Relaxed structures from a DFT study of these cases:
- an O vacancy with 2 Al in place of Zr and Hf beside it near the interface of orthorhombic Hf0.5Zr0.5O2(100) on amorphous SiO2
- an O vacancy near the interface of orthorhombic Hf0.5Zr0.5O2(100) on amorphous SiO2

They can include metastable forms and reference structures, such as a clean host or a free molecule. Learned potentials proposed many of the starting structures, and made any amorphous part.

A periodic cell (Al2Hf24O173Si37Zr24, charge -1, net moment 1 μB), relaxed in HSE06:
260
Lattice="11.3069 0 0 0.0483 11.343 0 0 0 25.8547" pbc="T T T"
O 9.723 7.976 0.03
O 2.918 5.997 0.134
O 11.232 10.238 0.072
O 6.768 1.058 0.175
O 9.341 1.863 0.241
O 4.995 7.641 0.233
O 0.393 6.79 0.306
O 7.306 8.849 0.252
O 4.941 4.144 0.392
O 2.479 10.919 0.378
Zr 9.144 4.119 0.949
Zr 2.429 1.826 0.977
Hf 1.134 4.986 0.98
Hf 3.595 9.303 1.073
Zr 11.322 8.58 1.23
Zr 4.673 5.838 1.305
Zr 6.866 10.685 1.294
Hf 10.48 0.598 1.441
Hf 5.936 2.783 1.357
Hf 8.252 7.394 1.408
O 8.82 10.748 1.746
O 4.266 1.625 1.781
O 10.94 3.711 1.835
O 6.616 6.207 1.869
O 1.893 8.467 1.891
O 7.708 3.327 2.413
O 2.037 3.401 2.443
O 5.331 10.088 2.395
O 0.953 1.086 2.454
O 3.197 5.583 2.634
O 8.914 5.609 2.58
O 9.922 7.928 2.568
O 6.495 1.021 2.741
O 4.181 7.907 2.656
O 11.049 10.23 2.713
O 0.722 6.167 2.917
O 7.505 8.713 2.938
O 5.311 4.068 2.98
O 3.039 10.757 3.032
O 9.812 1.64 3.078
Zr 4.619 0.515 3.627
Zr 0.279 2.849 3.621
Zr 2.452 7.335 3.631
Zr 7.087 5.121 3.653
Zr 9.292 9.691 3.743
Hf 7.977 1.809 4.017
Hf 3.455 4.086 4.019
Hf 10.331 6.3 4.03
Hf 5.671 8.604 3.962
Hf 1.285 10.885 4.002
O 3.547 2.007 4.453
O 10.375 4.249 4.507
O 5.867 6.548 4.465
O 1.308 8.808 4.523
O 8.134 11.107 4.515
O 0.546 1.286 5.014
O 7.325 3.555 5.034
O 9.602 8.094 5.042
O 5.096 10.35 5.013
O 2.805 5.826 5.114
O 1.705 3.57 5.212
O 8.508 5.817 5.211
O 6.234 1.29 5.338
O 3.964 8.095 5.251
O 10.764 10.374 5.307
O 7.009 8.834 5.631
O 9.231 2.025 5.707
O 4.72 4.267 5.699
O 0.253 6.559 5.689
O 2.505 11.106 5.73
Zr 2.328 1.827 6.29
Zr 9.131 4.055 6.294
Zr 4.616 6.371 6.287
Zr 0.118 8.64 6.301
Zr 6.882 10.883 6.288
Hf 10.411 0.644 6.645
Hf 8.144 7.437 6.578
Hf 3.649 9.683 6.639
Hf 5.872 2.878 6.659
Hf 1.419 5.164 6.663
O 6.462 6.26 7.094
O 4.157 1.725 7.176
O 10.977 4.07 7.154
O 1.929 8.579 7.215
O 8.717 10.856 7.153
O 0.849 1.226 7.574
O 9.936 7.938 7.58
O 5.406 10.257 7.615
O 7.635 3.431 7.679
O 3.198 5.701 7.707
O 8.784 5.68 7.812
O 4.337 7.978 7.811
O 2.054 3.433 7.895
O 11.08 10.259 7.934
O 6.547 1.152 7.984
O 9.771 1.871 8.319
O 0.807 6.278 8.34
O 7.549 8.622 8.268
O 5.284 4.01 8.383
O 3.072 10.73 8.461
Zr 4.768 0.62 8.946
Zr 0.213 2.879 8.884
Zr 6.967 5.221 8.909
Zr 2.579 7.456 8.943
Zr 9.246 9.75 8.863
Hf 10.245 6.33 9.098
Hf 3.483 4.127 9.342
Hf 5.72 8.702 9.288
Hf 7.956 1.917 9.35
Hf 1.265 10.721 9.438
O 5.855 6.642 9.708
O 10.388 4.351 9.815
O 1.227 8.656 9.937
O 8.537 11.34 9.914
O 3.777 2.105 9.976
O 0.415 1.22 10.127
O 9.591 8.06 10.078
O 5.272 10.49 10.204
O 2.742 5.835 10.275
O 7.344 3.7 10.387
O 8.482 5.92 10.383
O 3.968 8.112 10.388
O 1.641 3.537 10.521
O 10.688 10.173 10.535
O 6.315 1.429 10.67
O 4.718 4.413 11.048
O 11.323 6.618 11.032
Al 11.089 8.444 11.018
O 7.06 8.941 10.956
O 9.209 2.207 11.131
Zr 2.231 1.569 11.187
O 1.843 10.853 11.428
Zr 9.102 4.249 11.472
Zr 4.518 6.532 11.525
Hf 9.914 0.379 11.623
Hf 1.219 5.287 11.818
Hf 8.246 7.521 11.78
Zr 6.535 10.898 11.846
Hf 5.943 3.097 12.063
O 6.517 6.278 12.158
O 10.949 3.905 12.452
O 10.033 8.448 12.57
O 8.379 11.139 12.558
O 0.547 1.437 12.71
O 2.811 6.231 12.697
O 5.693 1.332 13.041
O 8.952 5.773 12.975
O 3.087 0.865 13.127
O 7.62 3.731 13.195
O 5.185 10.368 13.249
Al 1.54 11.11 13.165
O 1.977 3.52 13.264
O 11.014 10.655 13.277
Si 0.458 2.899 13.394
O 4.764 7.38 13.447
O 4.59 3.579 13.533
O 7.435 8.127 13.545
Si 6.282 7.029 13.65
Si 4.537 0.419 13.787
O 0.773 5.898 13.779
Si 10.319 9.327 13.927
Si 8.055 5.041 14.135
Si 2.248 6.297 14.271
O 2.244 10.081 14.344
Si 3.245 3.699 14.352
O 6.754 5.852 14.684
O 11.167 2.724 14.837
O 0.15 8.599 14.796
O 9.119 9.546 15.001
O 3.036 5.124 15.061
O 2.457 7.581 15.211
Si 1.65 8.962 15.298
O 4.559 0.67 15.42
O 2.877 2.583 15.474
O 8.968 4.874 15.463
O 0.347 0.356 16.023
Si 11.111 1.866 16.188
Si 4.041 1.895 16.354
O 9.458 7.358 16.445
O 5.129 3.099 16.536
Si 9.083 8.94 16.512
O 9.551 1.737 16.562
Si 9.472 5.77 16.727
O 1.505 9.506 16.836
O 10.894 5.142 17.191
Si 0.335 10.559 17.203
O 0.602 2.721 17.3
O 7.641 9.122 17.291
O 10.215 9.785 17.332
O 7.519 3.029 17.459
Si 6.041 3.532 17.789
O 3.558 1.504 17.867
Si 8.8 2.198 17.906
O 8.591 5.522 18.042
Si 11.166 3.868 18.163
O 6.063 5.112 18.164
O 0.479 0.1 18.55
O 8.358 0.884 18.704
O 9.821 3.145 18.74
Si 7.012 8.892 18.79
Si 7.322 5.791 18.961
O 5.517 2.706 19.072
O 5.415 9.021 19.146
O 7.296 7.369 19.198
Si 4.167 1.868 19.341
O 0.771 4.302 19.395
O 1.329 6.888 19.698
O 7.732 9.935 19.787
O 0.696 9.393 19.943
Si 8.508 11.319 20.023
O 4.566 0.512 20.096
Si 0.249 10.92 20.055
O 3.272 2.692 20.427
O 7.476 5.087 20.402
Si 1.223 5.44 20.412
O 10.011 10.982 20.426
O 3.128 8.683 20.499
Si 1.583 8.232 20.564
Si 4.732 8.786 20.618
O 2.687 5.139 20.985
O 0.975 0.429 21.164
O 7.873 0.834 21.23
O 5.109 4.343 21.246
O 5.285 7.46 21.362
Si 3.592 3.916 21.474
Si 4.654 0.169 21.681
Si 6.621 4.621 21.688
O 0.219 5.54 21.679
O 5.133 9.967 21.658
O 0.988 7.999 22.056
O 7.278 3.254 22.221
O 3.243 0.348 22.386
Si 7.201 1.662 22.406
O 5.676 1.135 22.481
Si 1.684 0.631 22.59
O 6.557 5.766 22.833
Si 0.463 6.663 22.831
Si 5.53 7.022 22.904
O 3.378 3.663 23.06
O 1.412 2.116 23.169
O 4.149 6.682 23.649
O 10.421 6.773 23.698
O 1.216 10.904 23.697
O 8.035 1.376 23.766
O 1.666 6.293 23.818
O 6.226 8.22 23.761
Si 2.516 2.834 24.161
Si 2.885 6.959 24.663
O 3.317 1.719 24.982
O 2.737 8.483 25.164
Si 7.947 1.891 25.276
Si 10.23 6.443 25.291
Si 5.922 8.675 25.266
Si 1.163 11.082 25.287
O 1.887 3.571 25.512
O 10.723 4.808 25.543
O 7.477 3.395 25.634
O 5.25 10.098 25.642
O 0.612 1.206 25.793
O 8.678 5.892 25.828

A periodic cell (Al2Hf24O173Si37Zr24, charge -2), relaxed in HSE06:
260
Lattice="11.3069 0 0 0.0483 11.343 0 0 0 25.8547" pbc="T T T"
O 9.721 7.963 0.03
O 2.92 5.986 0.129
O 11.227 10.223 0.068
O 6.762 1.044 0.179
O 9.336 1.848 0.231
O 4.998 7.62 0.223
O 7.306 8.839 0.247
O 0.397 6.783 0.297
O 4.939 4.132 0.392
O 2.474 10.907 0.374
Zr 2.419 1.817 0.986
Zr 9.138 4.109 0.953
Hf 1.133 4.982 0.998
Hf 3.592 9.296 1.083
Zr 11.319 8.568 1.237
Zr 4.673 5.826 1.313
Zr 6.86 10.671 1.302
Hf 10.471 0.589 1.446
Hf 5.926 2.771 1.366
Hf 8.248 7.379 1.41
O 8.812 10.744 1.746
O 4.256 1.61 1.78
O 10.935 3.691 1.826
O 6.616 6.192 1.866
O 1.893 8.444 1.877
O 7.704 3.307 2.41
O 2.029 3.386 2.441
O 5.321 10.068 2.389
O 0.947 1.073 2.454
O 3.187 5.561 2.63
O 8.911 5.593 2.571
O 4.18 7.882 2.64
O 9.917 7.915 2.569
O 11.042 10.222 2.704
O 6.478 1.006 2.75
O 0.712 6.146 2.904
O 7.502 8.708 2.925
O 5.305 4.055 2.977
O 3.03 10.735 3.016
O 9.8 1.626 3.077
Zr 4.606 0.494 3.636
Zr 0.266 2.843 3.625
Zr 2.454 7.313 3.633
Zr 7.091 5.095 3.665
Zr 9.285 9.691 3.753
Hf 7.966 1.79 4.035
Hf 3.456 4.068 4.032
Hf 10.324 6.285 4.035
Hf 5.68 8.578 3.956
Hf 1.278 10.873 4.004
O 3.532 1.988 4.451
O 10.36 4.232 4.494
O 5.876 6.522 4.454
O 1.302 8.798 4.493
O 8.118 11.094 4.524
O 0.534 1.28 5.013
O 7.316 3.534 5.036
O 9.592 8.087 5.037
O 5.088 10.319 4.996
O 2.8 5.804 5.113
O 1.689 3.565 5.204
O 8.51 5.804 5.211
O 3.967 8.041 5.208
O 10.756 10.369 5.291
O 6.211 1.268 5.363
O 6.999 8.823 5.625
O 9.23 2.015 5.701
O 4.707 4.228 5.707
O 0.239 6.536 5.675
O 2.5 11.092 5.718
Zr 2.29 1.834 6.282
Zr 9.127 4.04 6.312
Zr 4.62 6.332 6.3
Zr 0.107 8.626 6.294
Zr 6.853 10.88 6.341
Hf 8.138 7.434 6.582
Hf 3.64 9.611 6.571
Hf 10.404 0.638 6.657
Hf 5.865 2.834 6.727
Hf 1.417 5.163 6.684
O 10.978 4.061 7.146
O 6.474 6.249 7.078
O 1.933 8.449 7.112
O 4.085 1.719 7.218
O 8.709 10.881 7.157
O 0.852 1.203 7.581
O 9.933 7.929 7.574
O 5.347 10.257 7.597
O 7.632 3.431 7.673
O 3.199 5.694 7.715
O 8.784 5.679 7.821
O 4.368 7.95 7.775
O 2.054 3.434 7.908
O 11.093 10.242 7.905
O 6.476 1.175 8.04
O 7.548 8.668 8.24
O 9.78 1.88 8.31
O 0.805 6.275 8.34
O 5.278 4.049 8.376
O 3.006 10.449 8.398
Zr 0.224 2.861 8.906
Zr 6.961 5.241 8.923
Zr 2.586 7.489 8.918
Zr 9.274 9.755 8.857
Zr 4.4 0.534 8.956
Hf 10.251 6.329 9.105
Hf 7.922 1.888 9.345
Hf 5.725 8.769 9.28
Hf 3.508 4.159 9.391
Hf 1.296 10.764 9.461
O 5.899 6.71 9.693
O 10.43 4.365 9.822
O 8.557 0 9.898
O 1.236 8.65 9.918
O 9.6 8.07 10.075
O 0.425 1.244 10.161
O 4.053 2.212 10.249
O 5.309 10.584 10.203
O 2.742 5.877 10.271
O 7.343 3.71 10.356
O 8.495 5.925 10.387
O 3.986 8.164 10.357
O 1.717 3.529 10.527
O 10.723 10.178 10.525
O 6.571 1.431 10.872
O 7.073 8.972 10.943
O 4.773 4.553 11.034
O 11.329 6.631 11.039
Al 11.109 8.456 11.009
O 9.263 2.23 11.123
Zr 2.339 1.574 11.17
O 1.854 10.853 11.443
Zr 9.101 4.241 11.463
Zr 4.537 6.599 11.518
Hf 9.954 0.4 11.602
Hf 1.232 5.308 11.815
Hf 8.256 7.546 11.769
Zr 6.578 10.929 11.887
Hf 5.91 3.069 12
O 6.531 6.348 12.152
O 10.965 3.925 12.444
O 10.05 8.466 12.567
O 8.44 11.117 12.563
O 0.587 1.448 12.7
O 2.823 6.275 12.69
O 8.954 5.782 12.969
O 3.101 0.866 13.142
O 5.692 1.348 13.103
O 7.592 3.751 13.16
Al 1.552 11.135 13.163
O 1.977 3.549 13.267
O 5.205 10.371 13.285
O 11.031 10.678 13.284
Si 0.471 2.905 13.372
O 4.572 3.592 13.494
O 4.777 7.425 13.458
Si 6.297 7.077 13.648
O 7.46 8.165 13.55
Si 4.545 0.418 13.811
O 0.789 5.924 13.776
Si 10.321 9.356 13.917
Si 8.034 5.048 14.106
Si 3.251 3.722 14.338
Si 2.265 6.324 14.263
O 2.239 10.104 14.36
O 6.753 5.882 14.671
O 11.163 2.723 14.815
O 0.14 8.622 14.806
O 9.125 9.574 15.003
O 3.055 5.15 15.051
O 2.455 7.602 15.22
Si 1.642 8.981 15.301
O 8.941 4.869 15.448
O 4.535 0.662 15.454
O 2.88 2.613 15.473
O 0.325 0.362 16.031
Si 11.101 1.878 16.169
Si 4.026 1.907 16.355
O 9.441 7.36 16.43
O 5.129 3.099 16.544
Si 9.079 8.945 16.499
O 9.54 1.764 16.554
Si 9.451 5.77 16.701
O 1.495 9.519 16.846
O 10.877 5.149 17.174
Si 0.318 10.564 17.207
O 0.594 2.732 17.283
O 7.634 9.124 17.282
O 10.203 9.78 17.343
O 7.512 3.03 17.491
Si 6.031 3.534 17.799
O 3.531 1.533 17.873
Si 8.804 2.207 17.911
O 8.579 5.525 18.026
Si 11.163 3.881 18.146
O 6.05 5.115 18.169
O 0.454 0.107 18.557
O 8.385 0.884 18.709
O 9.826 3.156 18.742
Si 7.009 8.893 18.779
Si 7.317 5.794 18.953
O 5.501 2.713 19.084
O 5.412 9.02 19.142
O 7.294 7.371 19.195
Si 4.148 1.877 19.344
O 0.776 4.319 19.372
O 1.335 6.897 19.697
O 7.726 9.937 19.778
O 0.708 9.403 19.949
Si 8.509 11.315 20.025
O 4.544 0.513 20.088
Si 0.241 10.923 20.062
O 3.262 2.694 20.443
O 7.472 5.088 20.395
Si 1.224 5.446 20.403
O 10.004 10.964 20.447
O 3.132 8.684 20.51
Si 1.585 8.236 20.57
Si 4.737 8.788 20.617
O 2.685 5.141 20.984
O 0.964 0.441 21.167
O 7.862 0.831 21.227
O 5.104 4.347 21.253
O 5.292 7.463 21.36
Si 3.587 3.92 21.486
O 5.141 9.974 21.649
Si 4.644 0.172 21.673
Si 6.62 4.622 21.684
O 0.217 5.541 21.669
O 0.982 7.998 22.056
O 7.278 3.254 22.21
O 3.233 0.335 22.382
Si 7.191 1.662 22.402
O 5.662 1.147 22.466
Si 1.677 0.632 22.595
O 6.565 5.768 22.827
Si 0.464 6.657 22.831
Si 5.533 7.021 22.904
O 3.372 3.667 23.07
O 1.412 2.118 23.169
O 4.151 6.67 23.639
O 10.422 6.761 23.697
O 1.206 10.903 23.695
O 8.016 1.371 23.763
O 1.674 6.286 23.806
O 6.224 8.22 23.757
Si 2.514 2.831 24.172
Si 2.891 6.95 24.663
O 3.313 1.71 24.981
O 2.745 8.476 25.152
Si 7.937 1.88 25.279
Si 10.231 6.431 25.294
Si 5.921 8.665 25.268
Si 1.155 11.072 25.29
O 1.884 3.563 25.519
O 10.722 4.8 25.547
O 7.47 3.385 25.631
O 5.247 10.086 25.642
O 0.606 1.196 25.792
O 8.675 5.881 25.82

A periodic cell (Al2Hf24O173Si37Zr24, charge -2), relaxed in HSE06:
260
Lattice="11.3069 0 0 0.0483 11.343 0 0 0 25.8547" pbc="T T T"
O 9.709 7.973 0.031
O 11.221 10.232 0.061
O 6.757 1.053 0.176
O 2.904 5.991 0.158
O 4.98 7.632 0.242
O 9.33 1.868 0.257
O 0.377 6.784 0.313
O 7.29 8.844 0.254
O 4.929 4.143 0.394
O 2.465 10.916 0.38
Zr 2.414 1.824 0.981
Zr 9.13 4.117 0.962
Hf 1.118 4.979 0.993
Hf 3.58 9.308 1.099
Zr 11.312 8.58 1.231
Zr 4.664 5.832 1.323
Zr 6.854 10.682 1.3
Hf 10.468 0.597 1.447
Hf 5.92 2.782 1.364
Hf 8.24 7.391 1.415
O 8.807 10.747 1.74
O 4.252 1.619 1.775
O 10.925 3.699 1.836
O 6.608 6.203 1.873
O 1.88 8.453 1.887
O 7.696 3.321 2.419
O 2.022 3.399 2.439
O 5.323 10.078 2.399
O 0.944 1.081 2.451
O 3.19 5.576 2.649
O 8.902 5.606 2.582
O 9.914 7.923 2.571
O 6.477 1.018 2.741
O 4.167 7.902 2.661
O 11.034 10.229 2.701
O 0.708 6.149 2.916
O 7.496 8.707 2.941
O 5.299 4.064 2.979
O 3.027 10.738 3.008
O 9.798 1.632 3.085
Zr 4.604 0.507 3.631
Zr 0.265 2.846 3.632
Zr 2.44 7.327 3.643
Zr 7.077 5.118 3.668
Zr 9.283 9.688 3.751
Hf 7.958 1.809 4.029
Hf 3.444 4.079 4.033
Hf 10.319 6.296 4.037
Hf 5.664 8.592 3.974
Hf 1.271 10.878 3.996
O 3.53 1.998 4.441
O 10.361 4.244 4.506
O 5.853 6.539 4.462
O 1.275 8.797 4.496
O 8.12 11.104 4.51
O 0.525 1.28 5.005
O 7.311 3.558 5.043
O 9.585 8.092 5.05
O 5.083 10.344 5.009
O 2.781 5.819 5.117
O 1.698 3.553 5.215
O 8.497 5.819 5.214
O 3.955 8.086 5.245
O 6.218 1.291 5.332
O 10.751 10.371 5.289
O 6.989 8.823 5.642
O 9.198 2.026 5.722
O 4.707 4.263 5.699
O 0.231 6.545 5.689
O 2.506 11.103 5.692
Zr 2.314 1.808 6.298
Zr 9.121 4.071 6.318
Zr 4.589 6.36 6.302
Zr 0.096 8.63 6.3
Zr 6.866 10.888 6.304
Hf 10.369 0.638 6.637
Hf 8.132 7.433 6.605
Hf 3.65 9.687 6.629
Hf 5.865 2.877 6.677
Hf 1.391 5.141 6.676
O 10.963 4.008 7.144
O 6.445 6.239 7.096
O 1.929 8.59 7.145
O 8.692 10.836 7.145
O 4.144 1.737 7.161
O 0.833 1.161 7.558
O 9.921 7.942 7.603
O 5.399 10.251 7.612
O 7.636 3.434 7.697
O 3.177 5.673 7.692
O 8.788 5.689 7.826
O 4.306 7.977 7.811
O 2.014 3.41 7.914
O 11.025 10.247 7.883
O 6.527 1.167 7.971
O 0.782 6.261 8.32
O 7.537 8.585 8.294
O 9.773 1.81 8.367
O 5.261 3.965 8.41
O 3.051 10.805 8.397
Zr 0.211 2.868 8.939
Zr 6.962 5.218 8.924
Zr 2.544 7.449 8.931
Zr 9.226 9.754 8.922
Zr 4.756 0.648 8.971
Hf 10.243 6.412 9.151
Hf 5.7 8.688 9.295
Hf 1.218 10.752 9.255
Hf 7.946 1.9 9.377
Hf 3.449 4.07 9.377
O 5.79 6.605 9.699
O 1.165 8.708 9.693
O 10.385 4.376 9.819
O 8.364 11.296 9.887
O 3.55 1.993 9.955
O 0.628 1.216 10.061
O 9.647 8.138 10.161
O 5.244 10.477 10.161
O 2.729 5.825 10.255
O 7.324 3.711 10.407
O 8.468 5.965 10.378
O 3.916 8.109 10.41
O 10.723 10.293 10.521
O 6.189 1.468 10.649
O 1.615 3.558 10.591
O 7.02 8.924 10.939
O 0.035 6.645 11.003
O 9.203 2.217 11.111
O 4.661 4.335 11.064
Al 11.264 8.522 11.203
O 2.208 10.937 11.18
Zr 2.206 1.609 11.499
Zr 9.078 4.278 11.465
Zr 4.488 6.493 11.514
Hf 9.962 0.391 11.74
Hf 1.187 5.301 11.807
Hf 8.262 7.568 11.811
Zr 6.56 10.909 11.781
Hf 5.955 3.098 12.126
O 6.478 6.271 12.154
Al 1.873 9.706 12.431
O 0.347 1.578 12.544
O 10.877 4.022 12.498
O 8.332 11.149 12.515
O 9.927 8.487 12.644
O 2.828 6.105 12.722
O 3.438 1.155 13.01
O 8.922 5.831 12.976
O 6 1.376 13.173
O 1.937 3.408 13.239
O 7.635 3.776 13.21
O 5.202 10.443 13.197
Si 0.344 2.932 13.38
O 4.714 7.402 13.411
O 10.774 10.798 13.364
O 7.363 8.168 13.534
O 4.596 3.6 13.582
Si 6.234 7.052 13.625
Si 4.723 0.531 13.787
O 0.741 5.88 13.774
Si 10.254 9.412 13.961
Si 8.038 5.098 14.139
O 2.386 9.942 14.081
Si 3.208 3.639 14.346
Si 2.213 6.245 14.275
O 6.723 5.894 14.682
O 11.121 2.743 14.846
O 0.145 8.73 14.815
O 2.94 5.044 15.082
O 9.07 9.528 15.087
O 2.412 7.54 15.195
Si 1.705 8.99 15.172
O 4.66 0.712 15.431
O 2.869 2.525 15.481
O 8.944 4.924 15.474
O 0.356 0.362 16.01
Si 11.091 1.845 16.171
Si 4.063 1.901 16.36
O 9.523 7.357 16.518
O 9.53 1.703 16.561
O 5.084 3.163 16.569
Si 9.156 8.939 16.582
O 1.667 9.586 16.702
Si 9.478 5.771 16.754
O 10.884 5.101 17.207
Si 0.45 10.549 17.151
O 0.573 2.684 17.308
O 7.504 3.061 17.419
O 7.734 9.121 17.405
O 10.343 9.758 17.358
Si 6.036 3.566 17.798
O 3.601 1.483 17.875
Si 8.755 2.187 17.879
O 8.598 5.527 18.076
Si 11.138 3.824 18.174
O 6.072 5.139 18.209
O 0.669 0.035 18.527
O 8.242 0.894 18.68
O 9.783 3.105 18.741
Si 7.061 8.888 18.873
Si 7.343 5.794 19.01
O 5.544 2.718 19.083
O 5.449 9.005 19.178
Si 4.204 1.858 19.343
O 7.337 7.366 19.301
O 0.73 4.257 19.42
O 1.296 6.853 19.704
O 7.744 9.952 19.882
Si 8.465 0.015 20.005
O 0.641 9.35 19.991
Si 0.3 10.909 20.009
O 4.617 0.509 20.107
O 10.051 11.08 20.28
O 3.293 2.672 20.426
O 7.489 5.06 20.439
Si 1.198 5.404 20.419
O 3.112 8.656 20.454
Si 1.567 8.198 20.565
Si 4.713 8.761 20.62
O 2.672 5.11 20.974
O 0.998 0.395 21.158
O 7.955 0.881 21.244
O 5.104 4.345 21.259
O 5.248 7.436 21.378
Si 3.59 3.9 21.473
Si 4.667 0.154 21.69
Si 6.613 4.613 21.716
O 0.213 5.506 21.701
O 5.085 9.937 21.674
O 1.021 7.955 22.073
O 7.253 3.249 22.271
O 3.26 0.381 22.387
Si 7.229 1.652 22.424
O 5.724 1.075 22.492
Si 1.692 0.625 22.586
Si 0.466 6.632 22.849
O 6.546 5.765 22.853
Si 5.507 7.012 22.922
O 3.369 3.649 23.058
O 1.399 2.109 23.16
O 4.132 6.662 23.668
O 10.419 6.765 23.704
O 1.23 10.898 23.695
O 8.059 1.367 23.785
O 1.658 6.258 23.846
O 6.199 8.218 23.768
Si 2.5 2.827 24.162
Si 2.872 6.948 24.686
O 3.3 1.712 24.98
O 2.722 8.475 25.17
Si 7.94 1.889 25.291
Si 10.217 6.438 25.299
Si 5.902 8.67 25.277
Si 1.154 11.078 25.286
O 1.872 3.567 25.509
O 10.708 4.803 25.549
O 7.464 3.393 25.638
O 5.233 10.094 25.651
O 0.598 1.201 25.788
O 8.665 5.89 25.83
